Relaxed point defects in AgGaO2 (Pna21)

Each is one defect in a periodic cell, named by the atoms that it adds and removes. Nearby atoms may have rearranged, and its site needn't be the most stable one. Unless it was free, the lattice is the bulk crystal's, which may come from another functional.

O in place of one Ga atom (Ag16Ga15O33, charge +1, atomic moments summing to 1.9 μB), relaxed in r2SCAN:
64
Lattice="-5.5312 -7.1605 5.5044 5.5312 -7.1605 5.5044 -5.5312 7.1605 5.5044" pbc="T T T"
Ag -0.332 -0.793 2.742
O -2.847 0.604 4.56
O -0.383 -4.172 4.681
O -0.412 -1.111 5.144
O -3.121 -2.344 5.229
Ag -2.829 -4.414 5.289
Ag -2.601 2.707 5.412
Ag 0.307 -6.219 5.54
Ag -5.076 0.872 5.534
Ga 0.37 -2.74 5.575
Ga -2.181 -0.799 5.571
Ga -5.22 4.432 5.63
O -5.845 -2.668 5.91
O 2.827 -7.905 7.386
O -2.549 -7.736 7.378
O 0.205 -3.012 7.397
O -5.569 -2.732 7.385
O -2.462 -0.51 7.381
O -5.302 4.237 7.459
O -4.859 -5.874 7.749
O 3.368 -4.848 7.654
O -2.155 -4.723 7.817
O -7.676 2.384 7.834
O -2.038 2.409 7.827
O -4.821 1.334 7.866
O 0.574 -6.031 7.955
Ag -3.125 -2.638 7.966
Ga 2.387 -6.318 8.234
Ga -5.969 -4.467 8.168
Ag -2.97 -9.833 8.297
Ga -3.111 -6.229 8.281
Ga -0.39 -4.483 8.336
Ag -5.798 -0.645 8.345
Ga -3.069 0.95 8.327
Ga -5.94 2.753 8.342
Ag -0.462 -8.095 8.441
Ag -0.235 -0.936 8.357
Ag 1.819 -9.696 8.726
O 0.376 -11.592 9.839
O -5.852 -4.103 9.968
O -2.747 -6.637 10.076
O -8.498 0.652 10.122
O -0.24 -4.206 10.173
O -2.921 0.681 10.17
O -3.459 -2.354 10.376
O -6.202 -1.153 10.619
Ag 0.141 -13.549 10.723
O -3.361 -9.675 10.657
O -8.992 -2.339 10.672
O -0.712 -1.245 10.692
Ag -1.907 -11.577 10.766
Ag -5.09 -6.1 10.778
Ga -5.195 -2.663 10.922
O -0.624 -8.498 11.019
Ag -2.551 -4.43 11.058
Ga -7.964 -0.853 11.065
Ga -2.508 -0.921 11.051
Ga -2.527 -8.115 11.153
O -5.251 -3.033 12.736
O -2.562 -7.861 12.966
O -4.819 -6.127 13.079
Ga -5.749 -4.617 13.59
Ga -3.098 -6.295 13.766
Ag -3.125 -9.968 13.888

O in place of one Ga atom (Ag16Ga15O33, charge +3), loosely relaxed in r2SCAN:
64
Lattice="-5.5312 -7.1605 5.5044 5.5312 -7.1605 5.5044 -5.5312 7.1605 5.5044" pbc="T T T"
O -2.17 2.347 2.182
Ag -0.534 -0.963 2.766
O -2.861 0.627 4.543
O -0.315 -4.133 4.611
O -2.994 -2.395 5.084
O -0.381 -1.045 5.137
Ag -2.736 2.717 5.261
Ag -2.611 -4.438 5.358
Ag 0.321 -6.153 5.519
Ga 0.417 -2.698 5.522
Ga -2.185 -0.794 5.527
Ag -5.144 0.957 5.498
Ga -5.238 4.57 5.584
Ag -5.056 -5.974 5.671
O -5.781 -2.779 6.018
O 2.793 -7.873 7.318
O 0.21 -3.01 7.336
O -2.553 -0.548 7.334
O -2.52 -7.742 7.399
O -5.319 4.224 7.396
O -5.46 -2.815 7.478
O -2.199 2.374 7.542
O -4.945 1.274 7.814
O -2.184 -4.716 7.871
Ag -2.947 -2.632 7.913
O -7.769 2.436 7.856
O -4.873 -5.976 7.953
O 0.538 -6.033 7.976
Ga 2.352 -6.324 8.211
Ga -3.171 0.949 8.246
Ag -3.041 -9.876 8.27
Ag -0.418 -8.157 8.32
Ga -5.965 -4.506 8.299
Ga -0.386 -4.455 8.315
Ga -5.992 2.751 8.278
Ga -3.06 -6.271 8.359
Ag -0.323 -0.99 8.397
Ag -5.846 -0.73 8.377
Ag 1.763 -9.802 8.718
O -0.191 -11.664 9.732
O -2.579 -6.647 10.131
O -5.83 -4.137 10.085
O -0.254 -4.083 10.134
O -8.5 0.648 10.136
O -2.955 0.742 10.096
O -3.376 -2.336 10.362
O -3.302 -9.669 10.621
O -8.951 -2.331 10.684
O -6.137 -1.129 10.67
O -0.62 -1.024 10.693
Ag -4.938 -6.149 10.84
Ga -5.115 -2.643 10.924
Ag -1.913 -11.672 10.953
Ag -2.511 -4.418 11.022
Ga -2.451 -0.84 10.983
O -0.521 -8.632 11.118
Ga -7.91 -0.845 11.082
Ga -2.426 -8.159 11.177
O -5.229 -3.08 12.733
O -2.561 -7.851 12.98
O -4.876 -6.158 13.105
Ga -5.934 -4.672 13.427
Ga -3.134 -6.285 13.771
Ag -3.198 -9.907 13.92

O in place of one Ga atom (Ag16Ga15O33, charge -1), loosely relaxed in r2SCAN:
64
Lattice="-5.5312 -7.1605 5.5044 5.5312 -7.1605 5.5044 -5.5312 7.1605 5.5044" pbc="T T T"
O -2.058 2.366 2.27
Ag -0.207 -0.796 2.808
O -0.373 -4.2 4.689
O -3.027 0.596 4.675
O -0.869 -1.336 5.137
Ag -2.795 -4.527 5.351
Ag -2.469 2.703 5.509
Ag 0.263 -6.297 5.6
Ga 0.258 -2.739 5.607
O -3.585 -2.423 5.618
Ga -5.177 4.398 5.584
Ga -2.531 -0.814 5.741
Ag -5.327 0.72 5.914
O -4.924 -2.286 6.163
O -2.646 -7.791 7.274
O 0.25 -3.002 7.432
O -5.26 4.191 7.426
O 3.015 -7.854 7.527
O -4.834 -5.911 7.537
O -4.952 -2.825 7.536
O -2.546 -0.566 7.553
O 0.743 -5.975 7.819
O -2.024 -4.834 7.774
O -2.082 2.321 7.829
O -7.661 2.432 7.805
O -4.84 1.28 7.998
Ga -5.811 -4.477 8.091
Ag -2.961 -9.872 8.184
Ga -3.117 -6.261 8.173
Ga 2.462 -6.274 8.327
Ga -0.272 -4.559 8.329
Ag -6.011 -0.83 8.315
Ag -0.228 -0.937 8.358
Ga -5.913 2.744 8.366
Ag 2.358 -9.882 8.512
Ag -0.302 -8.768 8.533
Ag -2.678 -2.748 8.467
Ga -3.091 0.92 8.498
O 0.108 -11.549 9.932
O -5.709 -4.133 9.906
O -8.439 0.543 9.948
O -3.463 -6.443 9.991
O -0.967 -7.631 10.099
O -0.201 -4.239 10.154
O -2.952 0.658 10.302
O -8.976 -2.408 10.512
O -3.542 -9.463 10.586
O -3.387 -2.358 10.649
O -6.198 -1.231 10.579
Ag 0.095 -13.561 10.694
Ag -1.817 -10.875 10.704
O -0.691 -1.283 10.728
Ga -2.607 -7.857 10.833
Ag -5.649 -6.277 10.758
Ag -2.424 -4.578 10.929
Ga -5.162 -2.71 10.926
Ga -7.982 -0.913 10.979
Ga -2.447 -0.871 11.19
O -2.522 -7.744 12.685
O -5.271 -3.152 12.709
O -4.836 -6.099 13.046
Ag -2.925 -9.847 13.602
Ga -3.1 -6.283 13.649
Ga -5.8 -4.656 13.673

O in place of one Ga atom (Ag16Ga15O33, charge -3), loosely relaxed in r2SCAN:
64
Lattice="-5.5312 -7.1605 5.5044 5.5312 -7.1605 5.5044 -5.5312 7.1605 5.5044" pbc="T T T"
O -2.171 2.325 2.198
Ag -0.268 -0.789 2.696
Ag -2.772 -2.739 2.768
O -2.81 0.626 4.442
O -0.008 -4.256 4.524
O -3.587 -2.21 4.803
O -0.703 -1.383 4.956
Ag 0.252 -6.314 5.436
Ag -3.197 -4.302 5.355
Ga -2.481 -0.937 5.397
Ga 0.374 -2.771 5.507
Ag -2.784 2.661 5.523
Ga -5.184 4.445 5.464
Ag -5.444 -6.499 5.637
Ag -5.167 0.588 5.696
O -5.267 -2.424 6.97
O 3 -7.831 7.201
O -2.404 -0.583 7.235
O 0.221 -3.116 7.311
O -5.229 4.266 7.304
O -2.959 -7.766 7.397
O 0.631 -6.085 7.733
O -4.61 1.386 7.672
O -7.459 2.32 7.742
O -4.911 -5.738 7.809
Ag -3.177 -2.828 7.795
O -1.92 2.362 7.783
O -2.1 -4.831 7.917
Ga 2.392 -6.344 8.127
Ag -0.145 -1.008 8.141
Ga -2.911 0.878 8.239
Ga -5.729 2.759 8.225
Ag -2.809 -9.881 8.305
Ga -0.311 -4.62 8.277
O -5.922 -2.711 8.322
Ga -3.194 -6.226 8.379
Ga -6.088 -4.543 8.52
Ag -5.728 -0.463 8.475
Ag -0.132 -8.841 8.717
O -1.075 -7.483 9.936
O -3.012 0.535 10.017
O 0.049 -11.712 10.099
O -0.11 -4.252 10.081
O -8.31 0.67 10.145
O -3.489 -6.364 10.203
O -5.994 -4.351 10.365
O -3.524 -2.467 10.397
O -0.752 -1.336 10.435
O -8.978 -2.293 10.497
O -3.423 -9.377 10.649
Ag -2.373 -4.429 10.948
O -6.225 -1.254 10.904
Ga -2.527 -0.992 10.884
Ag -1.57 -10.614 10.976
Ga -2.539 -7.764 10.97
Ga -5.239 -2.799 11.02
Ga -8.003 -0.853 11.148
Ag -5.609 -6.45 11.157
O -2.369 -7.712 12.811
O -5.025 -3.191 12.835
O -4.697 -6.119 13.318
Ag -3.026 -9.802 13.656
Ga -2.938 -6.287 13.824
Ga -5.678 -4.631 13.815

O in place of one Ga atom (Ag16Ga15O33, charge +2, atomic moments summing to 0.9 μB), loosely relaxed in r2SCAN:
64
Lattice="-5.5312 -7.1605 5.5044 5.5312 -7.1605 5.5044 -5.5312 7.1605 5.5044" pbc="T T T"
O -2.166 2.256 2.202
Ag -0.264 -0.776 2.803
O -2.923 0.622 4.644
O -0.438 -4.181 4.718
O -3.115 -2.358 5.124
Ag -2.702 -4.414 5.236
O -0.456 -1.114 5.169
Ag -2.601 2.727 5.419
Ag 0.333 -6.224 5.62
Ga 0.328 -2.738 5.608
Ga -2.226 -0.803 5.589
Ag -5.162 0.926 5.624
Ga -5.206 4.503 5.668
O -2.498 -7.717 7.331
O -5.571 -2.813 7.296
O 0.182 -2.975 7.435
O -2.518 -0.537 7.406
O 2.741 -7.977 7.496
O -5.297 4.24 7.494
O -4.849 -5.893 7.663
O -7.673 2.372 7.823
O -2.168 -4.7 7.852
O -2.035 2.395 7.884
O 0.558 -6 7.993
Ag -3.066 -2.641 7.998
O -4.834 1.314 7.973
Ag -5.744 -0.731 8.149
Ga -3.11 -6.239 8.247
Ga -5.961 -4.508 8.159
Ag -2.967 -9.799 8.27
Ga 2.355 -6.338 8.311
Ga -0.4 -4.449 8.383
Ga -3.073 0.934 8.382
Ga -5.952 2.756 8.359
Ag -0.517 -8.02 8.546
Ag -0.295 -0.938 8.462
Ag 1.706 -9.705 8.691
O 0.694 -11.463 9.604
O -5.777 -4.105 9.942
O -2.774 -6.672 10.048
O -8.543 0.64 10.098
O -0.25 -4.134 10.211
O -2.886 0.686 10.232
O -3.382 -2.336 10.409
O -6.165 -1.126 10.51
Ag 0.201 -13.328 10.646
O -3.412 -9.71 10.645
Ag -5.128 -6.129 10.746
O -8.968 -2.337 10.678
Ag -2.006 -11.611 10.806
O -0.644 -1.097 10.826
O -0.668 -8.621 10.932
Ga -5.15 -2.623 10.857
Ag -2.542 -4.475 11.048
Ga -7.915 -0.852 11.018
Ga -2.561 -8.153 11.126
Ga -2.471 -0.908 11.146
O -0.382 -9.955 11.334
O -5.261 -3.019 12.678
O -2.544 -7.87 12.935
O -4.848 -6.194 13.055
Ga -5.743 -4.639 13.488
Ga -3.103 -6.305 13.728
Ag -3.12 -9.984 13.878

O in place of one Ga atom (Ag16Ga15O33, charge -2, atomic moments summing to 0.9 μB), loosely relaxed in r2SCAN:
64
Lattice="-5.5312 -7.1605 5.5044 5.5312 -7.1605 5.5044 -5.5312 7.1605 5.5044" pbc="T T T"
Ag -0.315 -0.806 2.694
Ag -2.87 -2.671 2.932
O -2.835 0.593 4.448
O -0.101 -4.204 4.54
O -0.588 -1.255 5.002
O -3.358 -2.339 5.106
Ag -3.012 -4.437 5.289
Ag -5.424 -6.5 5.548
Ag 0.306 -6.214 5.523
Ga 0.356 -2.743 5.528
Ga -2.367 -0.885 5.454
Ag -2.768 2.636 5.522
Ga -5.175 4.443 5.488
Ag -5.158 0.643 5.722
O -5.319 -2.465 6.781
O 2.925 -7.857 7.219
O 0.161 -3.101 7.328
O -2.42 -0.577 7.299
O -5.205 4.274 7.329
O -2.889 -7.758 7.379
O 3.285 -4.823 7.708
Ag -3.218 -2.79 7.69
O -4.652 1.367 7.742
O -7.495 2.376 7.728
O 0.567 -6.091 7.799
O -4.932 -5.764 7.774
O -1.918 2.355 7.77
O -2.156 -4.786 7.996
O -5.917 -2.716 8.03
Ga 2.339 -6.356 8.141
Ag -0.133 -0.987 8.186
Ga -5.761 2.777 8.237
Ag -2.861 -9.874 8.29
Ga -0.355 -4.595 8.311
Ga -2.928 0.9 8.28
Ga -3.216 -6.235 8.354
Ga -6.128 -4.573 8.438
Ag -0.165 -8.836 8.611
Ag -5.764 -0.422 8.641
O 0.076 -11.673 10.09
O -0.965 -7.659 10.056
O -0.11 -4.252 10.112
O -8.276 0.633 10.095
O -2.991 0.581 10.071
O -3.436 -6.442 10.176
O -5.996 -4.24 10.24
O -3.511 -2.444 10.325
O -8.965 -2.315 10.504
O -0.751 -1.336 10.48
O -3.403 -9.451 10.719
Ag -1.708 -10.818 10.804
O -6.199 -1.248 10.834
Ag -2.405 -4.445 10.933
Ga -2.53 -0.985 10.893
Ga -2.503 -7.829 10.972
Ga -5.191 -2.778 11.008
Ag -5.558 -6.277 11.125
Ga -7.981 -0.872 11.127
O -2.345 -7.732 12.817
O -5.008 -3.208 12.799
O -4.698 -6.124 13.312
Ag -3.1 -9.785 13.66
Ga -2.925 -6.278 13.775
Ga -5.676 -4.636 13.806

Ag in place of one O atom (Ag17Ga16O31, charge +1), loosely relaxed in r2SCAN:
64
Lattice="-5.5312 -7.1605 5.5044 5.5312 -7.1605 5.5044 -5.5312 7.1605 5.5044" pbc="T T T"
O -2.136 2.306 2.354
Ag -0.469 -0.906 2.723
O -0.258 -4.178 4.553
O -2.964 0.557 4.62
O -3.334 -2.405 4.92
O -0.612 -1.188 5.067
Ga -5.079 -2.682 5.408
Ag -5.287 0.925 5.449
Ag -2.642 2.688 5.405
Ag -5.194 -6.256 5.515
Ag -2.542 -4.53 5.511
Ga 0.351 -2.7 5.473
Ga -2.379 -0.936 5.52
Ag 3.227 -4.459 5.557
Ga -5.265 4.51 5.557
Ag 0.632 -5.814 5.827
O 2.742 -7.787 7.243
O 0.119 -3.038 7.289
O -2.606 -7.77 7.401
O -2.592 -0.768 7.354
O -5.256 4.221 7.377
Ag -6.359 -2.123 7.578
O -1.962 2.3 7.717
O -4.759 1.234 7.769
O -7.542 2.262 7.776
O -4.944 -6.026 7.859
O -2.278 -4.693 7.875
Ag -3.798 -2.798 7.929
O 0.547 -5.958 8.036
Ag 2.709 -9.914 8.078
Ag -2.903 -9.965 8.186
Ag -0.322 -8.177 8.163
Ag -0.278 -0.938 8.239
Ga -2.967 0.841 8.185
Ga -5.806 2.706 8.238
Ga -3.164 -6.267 8.299
Ga 2.363 -6.33 8.318
Ga -5.886 -4.52 8.345
Ga -0.508 -4.439 8.329
Ag 2.177 -2.852 8.35
Ag -5.536 -0.175 9.168
O -2.954 0.648 10.028
O -0.167 -11.348 10.059
O -2.956 -6.524 10.111
O -0.323 -4.124 10.135
O -8.392 0.552 10.094
O -5.823 -4.306 10.183
O -3.495 -2.36 10.315
O -3.412 -9.584 10.521
O -0.636 -8.366 10.537
O -9.023 -2.364 10.604
O -0.705 -1.154 10.616
O -6.229 -1.33 10.745
Ga -2.443 -8.07 10.927
Ga -2.508 -0.902 10.927
Ag -2.577 -4.39 11.048
Ga -5.16 -2.811 11.027
Ag -5.204 -6.312 11.097
Ga -7.99 -0.923 11.104
O -2.543 -7.89 12.796
O -5.119 -3.065 12.847
O -4.777 -6.067 13.416
Ga -5.749 -4.536 13.746
Ga -2.996 -6.38 13.777

Ag in place of one O atom (Ag17Ga16O31, charge +3), loosely relaxed in r2SCAN:
64
Lattice="-5.5312 -7.1605 5.5044 5.5312 -7.1605 5.5044 -5.5312 7.1605 5.5044" pbc="T T T"
O -1.897 2.208 2.283
Ag -0.305 -1.092 2.82
O -0.289 -4.119 4.545
O -2.929 0.604 4.692
O -0.558 -1.103 5.144
O -3.313 -2.405 5.203
Ag -2.539 -4.607 5.4
Ag 0.272 -6.117 5.528
Ag 3.039 -4.509 5.526
Ga 0.375 -2.68 5.466
Ga -5.189 4.387 5.518
Ga -5.079 -2.777 5.578
Ga -2.356 -0.882 5.629
Ag -5.197 0.918 5.579
Ag -2.641 2.616 5.797
O -3.167 -7.686 7.162
O 0.305 -2.958 7.308
O -5.164 4.101 7.328
O -5.172 -3.168 7.408
O 3.06 -7.838 7.478
O -2.516 -0.655 7.455
Ag -5.021 -5.675 7.652
O -1.954 -4.86 7.715
O -7.592 2.405 7.673
O 0.755 -5.986 7.883
O -4.9 1.076 7.933
O -2.124 2.345 8.049
Ag -2.91 -9.794 8.167
Ga -0.21 -4.439 8.249
Ag -0.279 -0.82 8.206
Ga -5.844 2.646 8.24
Ga -2.423 -6.501 8.29
Ag 2.525 -9.949 8.41
Ag -0.139 -7.954 8.408
Ga 2.523 -6.319 8.376
Ag -2.985 -2.77 8.398
Ag -5.978 -0.915 8.434
Ga -3.12 0.812 8.399
Ga -6.538 -3.571 8.573
O -8.599 0.572 9.906
O -2.874 -6.651 10.029
O -0.011 -11.458 10.128
O -0.258 -4.222 10.072
O -5.959 -3.986 10.247
O -3.014 0.538 10.223
O -3.366 -9.61 10.545
O -8.954 -2.447 10.473
Ag 0.048 -13.575 10.572
O -0.563 -8.466 10.629
Ag -5.248 -6.114 10.595
O -0.68 -1.274 10.644
O -3.503 -2.388 10.712
O -6.255 -1.08 10.749
Ag -2.616 -4.48 10.842
Ga -8.089 -0.861 10.924
Ga -2.342 -8.155 10.981
Ga -5.256 -2.574 11.237
Ga -2.449 -0.94 11.15
O -2.468 -7.719 12.76
O -5.414 -2.866 13.04
O -4.875 -5.901 13.076
Ga -3.123 -6.191 13.601
Ag -3.235 -9.536 13.77
Ga -5.852 -4.497 13.797

Ag in place of one Ga atom (Ag17Ga15O32, charge -2), loosely relaxed in r2SCAN:
64
Lattice="-5.5312 -7.1605 5.5044 5.5312 -7.1605 5.5044 -5.5312 7.1605 5.5044" pbc="T T T"
O -2.154 2.336 2.35
Ag -0.32 -0.967 2.874
O -0.278 -4.185 4.633
O -2.912 0.593 4.632
O -3.331 -2.336 5.249
O -0.595 -1.213 5.21
Ag -5.349 -6.257 5.371
Ag -2.863 -4.458 5.408
Ga -5.164 4.444 5.536
Ag 0.272 -6.247 5.567
Ga 0.35 -2.75 5.581
Ga -2.374 -0.874 5.636
Ag -2.572 2.692 5.558
Ag -5.59 -2.135 5.726
Ag -5.095 0.884 5.748
O -2.661 -7.787 7.299
O 2.987 -7.847 7.404
O 0.282 -3.09 7.395
O -5.227 4.153 7.363
O -2.45 -0.529 7.462
O -5.156 -3.031 7.631
O -4.969 -6.04 7.739
O -7.612 2.403 7.747
O -2.077 -4.884 7.823
O 0.655 -6.083 7.873
O -2.073 2.38 7.863
O -4.836 1.217 8.002
Ag -2.908 -2.749 8.126
Ga -3.198 -6.288 8.225
Ag -5.821 -0.922 8.232
Ag -2.932 -9.843 8.267
Ag -0.252 -8.531 8.316
Ga 2.417 -6.342 8.307
Ga -0.321 -4.591 8.308
Ga -5.898 -4.537 8.275
Ag -0.19 -1.001 8.318
Ga -5.881 2.719 8.32
Ga -3.055 0.914 8.42
Ag 2.416 -9.874 8.547
O 0.018 -11.396 10.006
O -8.396 0.604 10.033
O -0.95 -7.648 10.123
O -3.397 -6.445 10.059
O -5.858 -4.202 10.106
O -0.202 -4.204 10.12
O -2.928 0.668 10.239
O -8.955 -2.366 10.503
O -3.397 -2.351 10.501
O -3.446 -9.497 10.579
O -6.169 -1.209 10.605
O -0.646 -1.22 10.669
Ga -2.593 -7.874 10.905
Ag -2.473 -4.499 10.911
Ga -5.154 -2.72 10.913
Ag -2.077 -11.407 11.017
Ag -5.541 -6.201 11.013
Ga -7.946 -0.892 11.004
Ga -2.426 -0.896 11.081
O -5.183 -3.13 12.712
O -2.538 -7.712 12.752
O -4.848 -6.065 13.28
Ag -2.909 -9.802 13.634
Ga -3.072 -6.248 13.73
Ga -5.797 -4.544 13.752

Ag in place of one Ga atom (Ag17Ga15O32, charge -1, atomic moments summing to 0.9 μB), relaxed in r2SCAN:
64
Lattice="-5.5312 -7.1605 5.5044 5.5312 -7.1605 5.5044 -5.5312 7.1605 5.5044" pbc="T T T"
O -2.13 2.368 2.383
Ag -0.301 -1.015 2.858
O -0.294 -4.187 4.6
O -2.925 0.627 4.649
O -3.375 -2.301 5.171
O -0.611 -1.199 5.202
Ag -5.316 -6.231 5.438
Ag -2.906 -4.425 5.356
Ag 0.289 -6.228 5.547
Ga 0.341 -2.748 5.535
Ga -5.176 4.457 5.512
Ga -2.392 -0.858 5.615
Ag -2.58 2.714 5.567
Ag -5.206 0.875 5.667
Ag -5.544 -2.283 5.893
O -2.591 -7.756 7.29
O -5.254 4.13 7.331
O 3.017 -7.794 7.398
O 0.329 -3.084 7.352
O -2.504 -0.535 7.437
O -5.046 -3.08 7.716
O -7.65 2.413 7.743
O -4.955 -6.064 7.786
O -2.068 -4.841 7.771
O 0.664 -6.067 7.879
O -2.126 2.397 7.879
O -4.897 1.165 7.955
Ag -0.238 -8.294 8.108
Ag -2.97 -9.806 8.224
Ga -3.162 -6.259 8.196
Ag -2.783 -2.705 8.215
Ga 2.432 -6.316 8.327
Ga -5.88 -4.572 8.349
Ga -0.311 -4.556 8.27
Ag -5.902 -0.997 8.27
Ag -0.248 -1.036 8.287
Ga -5.904 2.694 8.289
Ga -3.108 0.916 8.389
Ag 2.391 -9.83 8.469
O -3.23 -6.452 10.033
O -8.387 0.623 10.032
O -0.081 -11.356 10.059
O -0.179 -4.203 10.086
O -0.852 -7.974 10.21
O -5.837 -4.239 10.166
O -2.954 0.665 10.208
O -3.446 -9.52 10.545
O -8.96 -2.348 10.503
O -3.397 -2.351 10.551
O -6.162 -1.224 10.592
O -0.646 -1.198 10.639
Ga -2.566 -7.929 10.892
Ag -2.446 -4.471 10.925
Ga -5.15 -2.737 10.962
Ga -7.942 -0.882 10.987
Ag -2.144 -11.477 11.075
Ag -5.388 -6.243 11.075
Ga -2.422 -0.875 11.076
O -2.548 -7.695 12.737
O -5.211 -3.124 12.761
O -4.901 -6.054 13.379
Ag -2.921 -9.783 13.646
Ga -3.101 -6.236 13.729
Ga -5.86 -4.515 13.792

Ga in place of one O atom (Ag16Ga17O31, charge +1), loosely relaxed in r2SCAN:
64
Lattice="-5.5312 -7.1605 5.5044 5.5312 -7.1605 5.5044 -5.5312 7.1605 5.5044" pbc="T T T"
O -2.146 2.471 2.37
Ag -0.19 -0.301 2.726
O -0.047 -4.322 4.482
O -3.131 0.71 4.611
O -0.811 -1.293 4.815
Ag -2.195 -4.875 4.991
O -3.594 -2.235 5.239
Ga 0.16 -2.756 5.439
Ga -5.383 -2.701 5.444
Ag 0.298 -6.397 5.5
Ag 3.002 -4.521 5.497
Ga -2.475 -0.774 5.459
Ag -2.253 2.629 5.556
Ga -5.191 4.527 5.593
Ag -4.855 -6.059 6.049
Ga -3.202 -3.715 6.783
O -2.38 -7.731 7.337
O -5.087 -3.232 7.276
O -0.171 -2.994 7.253
O -2.394 -0.446 7.284
O -5.444 4.281 7.403
O 3.037 -7.67 7.482
O -4.838 1.163 7.71
O 0.555 -5.881 7.819
O -7.645 2.263 7.89
O -2.126 2.499 7.921
Ag -0.162 -8.104 8.199
Ga -5.858 -4.703 8.237
Ag -5.775 -0.948 8.197
Ga -5.833 2.657 8.154
Ag -3.184 -9.743 8.301
Ga -3.308 -6.443 8.301
Ga 2.326 -6.162 8.296
O -2.388 -4.763 8.284
Ga -0.512 -4.456 8.329
Ga -3.088 0.977 8.276
Ag 2.528 -9.868 8.425
Ag -0.194 -1.004 8.393
Ag -2.984 -2.01 8.657
O -5.543 -4.255 10.008
O -8.687 0.295 10.016
O -0.192 -11.464 10.137
O -3.204 -6.69 10.134
O -0.238 -4.085 10.112
O -2.992 0.529 10.084
O -0.829 -8.405 10.524
O -6.141 -1.338 10.521
O -3.563 -9.647 10.671
O -8.911 -2.532 10.721
O -0.533 -1.033 10.716
O -3.288 -2.381 10.782
Ag 0.087 -6.287 10.899
Ga -2.581 -8.15 11.042
Ag -5.424 -6.358 11.049
Ag -2.454 -4.66 11.022
Ga -5.092 -2.783 11.042
Ga -7.898 -1.029 11.033
Ga -2.311 -0.816 11.179
O -2.508 -7.895 12.864
O -5.225 -3.054 12.866
O -4.918 -6.032 13.292
Ga -3.163 -6.408 13.718
Ag -3.314 -9.865 13.845
Ga -5.852 -4.518 13.805

Ga in place of one O atom (Ag16Ga17O31, charge +3), loosely relaxed in r2SCAN:
64
Lattice="-5.5312 -7.1605 5.5044 5.5312 -7.1605 5.5044 -5.5312 7.1605 5.5044" pbc="T T T"
O -1.884 2.244 2.49
Ag 0.039 -1.344 3.082
O -0.305 -4.099 4.52
O -3.024 0.589 4.715
O -3.396 -2.398 5.066
O -0.633 -1.156 5.233
Ag -2.439 -4.549 5.437
Ag 0.327 -6.126 5.475
Ag 3.038 -4.494 5.454
Ga -5.162 -2.734 5.499
Ga -5.097 4.444 5.459
Ag -4.793 -6.226 5.626
Ga 0.327 -2.733 5.573
Ga -2.451 -0.923 5.63
Ag -5.369 0.887 5.552
Ag -2.492 2.595 5.753
O -2.58 -7.8 7.17
O -5.202 -3.02 7.34
O -5.148 4.092 7.272
O 3.425 -7.423 7.425
O 0.244 -3.034 7.382
O -2.587 -0.689 7.45
Ga -6.082 -6.24 7.66
O -7.615 2.429 7.691
O 0.632 -5.977 7.819
O -2.185 -4.796 7.787
O -4.89 1.111 7.919
O -2.115 2.327 7.999
Ga -3.162 -6.325 8.075
Ag -2.861 -9.827 8.201
Ga -5.854 2.656 8.21
Ag 2.53 -9.84 8.321
Ag -0.371 -8.021 8.281
Ga -0.409 -4.499 8.284
Ag -5.987 -0.87 8.253
Ag -0.331 -0.861 8.272
Ga 2.302 -6.267 8.442
Ga -3.119 0.813 8.371
Ag -3.076 -2.712 8.517
Ga -6.434 -3.442 8.592
O -3.148 -6.668 9.883
O -8.459 0.505 9.889
O -0.218 -4.198 10.087
O -0.123 -11.474 10.171
O -5.738 -3.976 10.182
O -2.949 0.552 10.198
O -8.824 -2.492 10.442
O -3.434 -9.623 10.597
O -0.658 -8.417 10.562
O -6.043 -1.161 10.569
O -0.456 -1.121 10.639
Ag -5.424 -6.138 10.697
Ga -2.45 -8.086 10.856
Ag -2.52 -4.649 10.851
Ga -7.855 -0.945 10.871
O -3.251 -2.382 10.952
Ga -2.23 -0.864 11.104
Ga -5.062 -2.599 11.244
O -2.521 -7.681 12.657
O -5.322 -2.954 13.018
O -4.894 -5.96 13.155
Ga -3.124 -6.2 13.595
Ag -3.237 -9.499 13.719
Ga -5.848 -4.533 13.837

Ga in place of one O atom (Ag16Ga17O31, charge +5), loosely relaxed in r2SCAN:
64
Lattice="-5.5312 -7.1605 5.5044 5.5312 -7.1605 5.5044 -5.5312 7.1605 5.5044" pbc="T T T"
O -2.322 2.464 2.388
Ag -0.014 -0.684 2.739
O -0.311 -4.26 4.587
O -3.191 0.527 4.676
O -0.733 -1.265 4.944
Ag -2.545 -4.711 5.053
Ag 0.278 -6.341 5.447
Ga -5.315 -2.826 5.411
Ag 3.033 -4.554 5.469
Ga 0.234 -2.762 5.497
Ga -2.437 -0.897 5.532
Ga -5.178 4.437 5.536
O -3.391 -2.559 5.645
Ag -5.428 0.891 5.56
Ag -2.556 2.518 5.622
Ag -4.936 -6.285 5.821
O -2.292 -7.845 7.177
O -5.216 -3.438 7.265
O -0.133 -2.961 7.303
O -2.517 -0.42 7.326
Ga -3.343 -3.391 7.365
O -5.397 4.211 7.358
O 3.188 -7.648 7.581
O 0.535 -5.968 7.829
O -2.335 -4.853 7.839
O -7.714 2.358 7.845
O -4.89 1.202 7.864
O -2.111 2.571 7.927
Ag -0.098 -8.111 8.134
Ag 2.622 -9.807 8.228
Ga -3.089 -6.568 8.159
Ag -5.901 -0.892 8.165
Ga -5.92 2.685 8.248
Ag -3.252 -9.707 8.292
Ga -0.437 -4.471 8.286
Ga -3.116 1.104 8.302
Ga 2.287 -6.242 8.386
Ag -0.205 -0.922 8.381
Ga -6.368 -4.01 8.584
Ag -3.044 -1.598 8.897
O -8.55 0.365 9.93
O -3.05 -6.682 9.965
O -0.041 -11.572 10.09
O -5.48 -4.226 10.118
O -0.351 -4.136 10.082
O -2.931 0.485 10.093
O -6.092 -1.39 10.412
O -0.678 -8.479 10.523
O -3.496 -9.674 10.63
O -8.912 -2.576 10.561
Ag -5.407 -6.366 10.757
O -3.235 -2.354 10.805
O -0.466 -1.058 10.77
Ga -2.471 -8.17 10.922
Ga -7.867 -1.077 10.854
Ag -2.461 -4.704 11.039
Ga -5.044 -2.731 11.144
Ga -2.22 -0.777 11.29
O -2.495 -7.809 12.727
O -5.188 -3.019 12.945
O -4.935 -6.049 13.131
Ga -3.18 -6.35 13.625
Ag -3.315 -9.693 13.719
Ga -5.823 -4.559 13.756
